Relaxed surfaces of CaBeC2O6 (C2221)

Miller indices refer to the conventional cell with roughly a = 6.2 Å, b = 6.2 Å, c = 13.2 Å. A slab's termination, or an adsorbate's site, needn't be the most stable one. Unless it was free, the lattice is the bulk crystal's, which may come from another functional.

A (110) slab (6 Be, 12 C, 6 Ca and 36 O atoms), relaxed in r2SCAN with the first 30 atoms held:
60
Lattice="4.4247 0 0 0 13.4509 0 0 0 29.0768" pbc="T T F"
O 4.175 1.291 11.916
Ca 0.09 10.088 11.92
C 1.05 1.362 12.021
O 2.209 9.18 12.144
O 0.067 5.435 12.259
O 3.642 12.16 12.408
O 1.5 2.454 12.522
C 2.658 8.087 12.646
Ca 3.618 3.363 12.747
O 3.958 8.016 12.751
O 1.965 7.113 13.04
Be 0.409 6.725 13.165
C 3.641 12.089 13.712
O 4.105 10.997 14.2
O 3.193 13.064 14.37
O 0.158 6.338 14.706
O 3.67 4.271 14.876
C 4.134 5.364 15.365
Be 2.941 0 15.912
O 1.385 0.387 16.037
O 3.817 1.291 16.326
Ca 4.156 10.088 16.33
C 0.692 1.362 16.431
O 1.851 9.18 16.554
O 4.133 5.435 16.669
O 3.284 12.16 16.818
O 1.142 2.454 16.933
C 2.3 8.087 17.056
Ca 3.26 3.363 17.157
O 3.6 8.016 17.161
O 3.181 8.907 7.788
Ca 1.346 10.375 8.047
O 3.498 11.588 8.151
C 3.66 8.183 8.692
O 0.549 8.226 8.875
C 3.867 11.922 9.348
O 2.984 7.434 9.474
Be 1.454 7.14 9.572
O 0.354 11.138 9.899
O 3.394 12.919 9.938
O 1.001 5.955 10.3
O 4.098 4.17 10.513
C 0.222 5.174 10.979
Be 3.29 0.009 11.492
O 1.742 0.382 11.639
O 1.609 7.107 17.438
Be 0.06 6.735 17.585
C 3.128 11.9 18.098
O 3.677 10.896 18.563
O 2.349 12.68 18.777
O 4.381 6.193 19.139
O 2.996 4.413 19.177
Be 1.896 0.414 19.504
O 0.366 0.709 19.603
C 3.908 5.197 19.729
O 2.801 1.5 20.202
C 4.114 1.457 20.385
O 4.276 4.863 20.926
Ca 2.005 3.649 21.03
O 0.169 2.181 21.289
